Relaxed structures: Fm-3m SrF2(111) on P-3m1 HfS2(0001)

7 cells of SrF2(111) on 9 of HfS2(0001), with [12-3] along [11-20]; the film is strained by +0.8% and +0.8% in the plane and −0.7% along its normal. The learned potential PET-MAD placed the film on the substrate, for up to three pairs of terminations. DFT then relaxed up to 6 Å on each side of the interface, with the rest of the substrate held and the rest of the film rigid, and the same atoms of each slab alone.

The interface (84 F, 36 Hf, 72 S and 42 Sr atoms), relaxed in r2SCAN+rVV10:
234
Lattice="10.8895 0 0 -5.4447 9.4306 0 0 0 56" pbc="T T F"
S 1.813 1.04 7.339
S 5.443 1.04 7.339
S 9.073 1.04 7.339
S -0.002 4.183 7.339
S 3.628 4.183 7.339
S 7.258 4.183 7.339
S -1.817 7.327 7.339
S 1.813 7.327 7.339
S 5.443 7.327 7.339
Hf 1.81 3.13 8.775
Hf 5.439 3.13 8.775
Hf 9.069 3.13 8.775
Hf -0.005 6.273 8.775
Hf 3.624 6.273 8.775
Hf 7.254 6.273 8.775
Hf -1.82 9.417 8.775
Hf 1.81 9.417 8.775
Hf 5.439 9.417 8.775
S -0.003 2.088 10.21
S 3.626 2.088 10.21
S 7.256 2.088 10.21
S -1.818 5.232 10.21
S 1.811 5.232 10.21
S 5.441 5.232 10.21
S -3.633 8.375 10.21
S -0.003 8.375 10.21
S 3.626 8.375 10.21
S 1.815 1.048 13.221
S 5.445 1.048 13.221
S 9.075 1.048 13.221
S 0 4.191 13.221
S 3.63 4.191 13.221
S 7.26 4.191 13.221
S -1.815 7.335 13.221
S 1.815 7.335 13.221
S 5.445 7.335 13.221
Hf 0 0 14.657
Hf 3.63 0 14.657
Hf 7.26 0 14.657
Hf -1.815 3.144 14.657
Hf 1.815 3.144 14.657
Hf 5.445 3.144 14.657
Hf -3.63 6.287 14.657
Hf 0 6.287 14.657
Hf 3.63 6.287 14.657
S 0 2.096 16.093
S 3.63 2.096 16.093
S 7.26 2.096 16.093
S -1.815 5.239 16.093
S 1.815 5.239 16.093
S 5.445 5.239 16.093
S -3.63 8.383 16.093
S 0 8.383 16.093
S 3.63 8.383 16.093
S 1.815 1.048 19.106
S 5.445 1.048 19.106
S 9.075 1.048 19.106
S 0 4.191 19.106
S 3.63 4.191 19.106
S 7.26 4.191 19.106
S -1.815 7.335 19.106
S 1.815 7.335 19.106
S 5.445 7.335 19.106
Hf 0 0 20.542
Hf 3.63 0 20.542
Hf 7.26 0 20.542
Hf -1.815 3.144 20.542
Hf 1.815 3.144 20.542
Hf 5.445 3.144 20.542
Hf -3.63 6.287 20.542
Hf 0 6.287 20.542
Hf 3.63 6.287 20.542
S 0 2.096 21.978
S 3.63 2.096 21.978
S 7.26 2.096 21.978
S -1.815 5.239 21.978
S 1.815 5.239 21.978
S 5.445 5.239 21.978
S -3.63 8.383 21.978
S 0 8.383 21.978
S 3.63 8.383 21.978
S 1.82 1.064 24.948
S 5.457 1.057 24.974
S 9.055 1.068 24.97
S 0.001 4.216 24.981
S 3.64 4.213 24.98
S 7.257 4.199 24.975
S -1.808 7.326 24.974
S 1.81 7.345 25.001
S 5.429 7.335 24.968
Hf -0.002 0.018 26.381
Hf 3.625 0.005 26.389
Hf 7.258 0.016 26.43
Hf -1.813 3.159 26.416
Hf 1.822 3.151 26.398
Hf 5.446 3.151 26.421
Hf -0.004 6.295 26.44
Hf 3.63 6.301 26.433
Hf 7.251 6.298 26.408
S 0.012 2.106 27.823
S 3.63 2.09 27.832
S -3.643 8.4 27.811
S 7.263 2.114 27.87
S -1.83 5.248 27.867
S 1.822 5.237 27.866
S 5.446 5.25 27.866
S -0.017 8.397 27.86
S 3.639 8.414 27.851
F 6.288 0.327 30.573
F -0.737 1.65 30.619
F 3.153 3.031 30.607
F 7.064 4.357 30.555
F 0.054 5.715 30.567
F 3.953 7.034 30.582
F -3.033 8.407 30.639
Sr 5.508 2.568 31.348
Sr -1.504 3.916 31.349
Sr 1.612 1.221 31.375
Sr 2.387 5.262 31.352
Sr 6.282 6.595 31.355
Sr -0.708 7.955 31.356
Sr 3.166 9.293 31.355
F 3.956 0.779 32.172
F 7.829 2.119 32.173
F 0.826 3.466 32.172
F 4.733 4.807 32.173
F -2.273 6.149 32.172
F 1.615 7.505 32.173
F 5.502 8.842 32.171
F 1.613 1.218 33.818
F 5.504 2.565 33.811
F -1.499 3.912 33.812
F 2.391 5.259 33.814
F 6.282 6.603 33.813
F -0.718 7.953 33.814
F 3.169 9.299 33.814
Sr 3.95 0.769 34.64
Sr 7.837 2.116 34.639
Sr 0.834 3.465 34.641
Sr 4.725 4.808 34.64
Sr -2.275 6.157 34.64
Sr 1.615 7.503 34.643
Sr 5.502 8.849 34.641
F 6.281 0.319 35.451
F -0.72 1.666 35.451
F 3.17 3.013 35.451
F 7.059 4.36 35.451
F 0.058 5.707 35.451
F 3.947 7.055 35.451
F -3.053 8.402 35.451
F 3.949 0.769 37.127
F 7.838 2.116 37.127
F 0.837 3.463 37.127
F 4.726 4.811 37.127
F -2.274 6.158 37.127
F 1.615 7.505 37.127
F 5.504 8.852 37.127
Sr 6.282 0.32 37.945
Sr -0.719 1.667 37.945
Sr 3.171 3.014 37.945
Sr 7.06 4.361 37.945
Sr 0.059 5.708 37.945
Sr 3.948 7.056 37.945
Sr -3.052 8.403 37.945
F 1.614 1.217 38.763
F 5.503 2.564 38.763
F -1.497 3.911 38.763
F 2.392 5.258 38.763
F 6.281 6.606 38.763
F -0.72 7.953 38.763
F 3.17 9.3 38.763
F 6.282 0.32 40.439
F -0.718 1.667 40.439
F 3.171 3.014 40.439
F 7.06 4.362 40.439
F 0.06 5.709 40.439
F 3.949 7.056 40.439
F -3.052 8.403 40.439
Sr 1.615 1.218 41.257
Sr 5.504 2.565 41.257
Sr -1.496 3.912 41.257
Sr 2.393 5.259 41.257
Sr 6.282 6.606 41.257
Sr -0.719 7.954 41.257
Sr 3.171 9.301 41.257
F 3.947 0.767 42.075
F 7.836 2.115 42.075
F 0.836 3.462 42.075
F 4.725 4.809 42.075
F -2.275 6.156 42.075
F 1.614 7.504 42.075
F 5.503 8.851 42.075
F 1.615 1.218 43.751
F 5.504 2.565 43.751
F -1.496 3.913 43.751
F 2.393 5.26 43.751
F 6.282 6.607 43.751
F -0.718 7.954 43.751
F 3.171 9.301 43.751
Sr 3.945 0.769 44.572
Sr 7.835 2.116 44.572
Sr 0.834 3.463 44.572
Sr 4.723 4.811 44.572
Sr -2.277 6.158 44.572
Sr 1.612 7.505 44.572
Sr 5.501 8.852 44.572
F 6.282 0.32 45.398
F -0.719 1.667 45.398
F 3.17 3.014 45.398
F 7.059 4.361 45.398
F 0.059 5.709 45.398
F 3.948 7.056 45.398
F -3.052 8.403 45.398
F 3.951 0.767 47.042
F 7.84 2.114 47.042
F 0.84 3.461 47.042
F 4.729 4.808 47.042
F -2.271 6.156 47.042
F 1.618 7.503 47.042
F 5.507 8.85 47.042
Sr 6.282 0.316 47.864
Sr -0.718 1.664 47.864
Sr 3.171 3.011 47.864
Sr 7.06 4.358 47.864
Sr 0.059 5.705 47.864
Sr 3.949 7.053 47.864
Sr -3.052 8.4 47.864
F 1.617 1.216 48.663
F 5.506 2.563 48.663
F -1.495 3.91 48.663
F 2.394 5.258 48.663
F 6.284 6.605 48.663
F -0.717 7.952 48.663
F 3.172 9.299 48.663

The strained slab of Fm-3m SrF2(111) alone (84 F and 42 Sr atoms), relaxed in r2SCAN+rVV10:
126
Lattice="10.8895 0 0 -5.4447 9.4306 0 0 0 32" pbc="T T F"
F 6.282 0.32 6.939
F -0.719 1.668 6.941
F 3.171 3.015 6.939
F 7.059 4.361 6.936
F 0.059 5.709 6.938
F 3.949 7.056 6.939
F -3.052 8.404 6.941
Sr 1.612 1.219 7.738
Sr 5.502 2.566 7.738
Sr -1.499 3.914 7.738
Sr 2.389 5.26 7.737
Sr 6.279 6.608 7.737
Sr -0.722 7.955 7.738
Sr 3.168 9.302 7.738
F 3.946 0.768 8.563
F 7.836 2.116 8.562
F 0.834 3.463 8.562
F 4.724 4.81 8.562
F -2.277 6.158 8.562
F 1.612 7.504 8.563
F 5.503 8.851 8.563
F 1.613 1.218 10.204
F 5.502 2.565 10.205
F -1.499 3.911 10.205
F 2.391 5.259 10.205
F 6.28 6.607 10.205
F -0.721 7.955 10.205
F 3.168 9.303 10.204
Sr 3.944 0.769 11.032
Sr 7.833 2.117 11.032
Sr 0.833 3.464 11.031
Sr 4.722 4.811 11.031
Sr -2.278 6.158 11.031
Sr 1.611 7.506 11.031
Sr 5.5 8.853 11.031
F 6.278 0.32 11.852
F -0.722 1.667 11.852
F 3.167 3.015 11.852
F 7.056 4.362 11.852
F 0.055 5.709 11.852
F 3.944 7.056 11.852
F -3.056 8.403 11.852
F 3.946 0.771 13.528
F 7.835 2.118 13.528
F 0.834 3.465 13.528
F 4.724 4.812 13.528
F -2.277 6.16 13.528
F 1.612 7.507 13.528
F 5.502 8.854 13.528
Sr 6.279 0.321 14.346
Sr -0.721 1.668 14.346
Sr 3.168 3.016 14.346
Sr 7.057 4.363 14.346
Sr 0.056 5.71 14.346
Sr 3.945 7.057 14.346
Sr -3.055 8.405 14.346
F 1.611 1.218 15.164
F 5.5 2.566 15.164
F -1.5 3.913 15.164
F 2.389 5.26 15.164
F 6.278 6.607 15.164
F -0.722 7.954 15.164
F 3.167 9.302 15.164
F 6.279 0.322 16.84
F -0.721 1.669 16.84
F 3.168 3.016 16.84
F 7.057 4.363 16.84
F 0.057 5.71 16.84
F 3.946 7.058 16.84
F -3.054 8.405 16.84
Sr 1.612 1.219 17.658
Sr 5.501 2.567 17.658
Sr -1.499 3.914 17.658
Sr 2.39 5.261 17.658
Sr 6.279 6.608 17.658
Sr -0.721 7.955 17.658
Sr 3.168 9.303 17.658
F 3.944 0.769 18.476
F 7.834 2.116 18.476
F 0.833 3.464 18.476
F 4.722 4.811 18.476
F -2.278 6.158 18.476
F 1.611 7.505 18.476
F 5.5 8.853 18.476
F 1.612 1.22 20.152
F 5.502 2.567 20.152
F -1.499 3.914 20.152
F 2.39 5.261 20.152
F 6.279 6.609 20.152
F -0.721 7.956 20.152
F 3.168 9.303 20.152
Sr 3.943 0.77 20.973
Sr 7.832 2.118 20.973
Sr 0.832 3.465 20.973
Sr 4.721 4.812 20.973
Sr -2.28 6.159 20.973
Sr 1.609 7.507 20.973
Sr 5.498 8.854 20.973
F 6.279 0.321 21.799
F -0.722 1.669 21.799
F 3.167 3.016 21.799
F 7.056 4.363 21.799
F 0.056 5.71 21.799
F 3.945 7.058 21.799
F -3.055 8.405 21.799
F 3.948 0.768 23.443
F 7.837 2.116 23.443
F 0.837 3.463 23.443
F 4.726 4.81 23.443
F -2.274 6.157 23.443
F 1.615 7.505 23.443
F 5.504 8.852 23.443
Sr 6.279 0.318 24.265
Sr -0.721 1.665 24.265
Sr 3.168 3.013 24.265
Sr 7.057 4.36 24.265
Sr 0.057 5.707 24.265
Sr 3.946 7.054 24.265
Sr -3.055 8.401 24.265
F 1.614 1.218 25.064
F 5.503 2.565 25.064
F -1.497 3.912 25.064
F 2.392 5.259 25.064
F 6.281 6.606 25.064
F -0.72 7.954 25.064
F 3.169 9.301 25.064
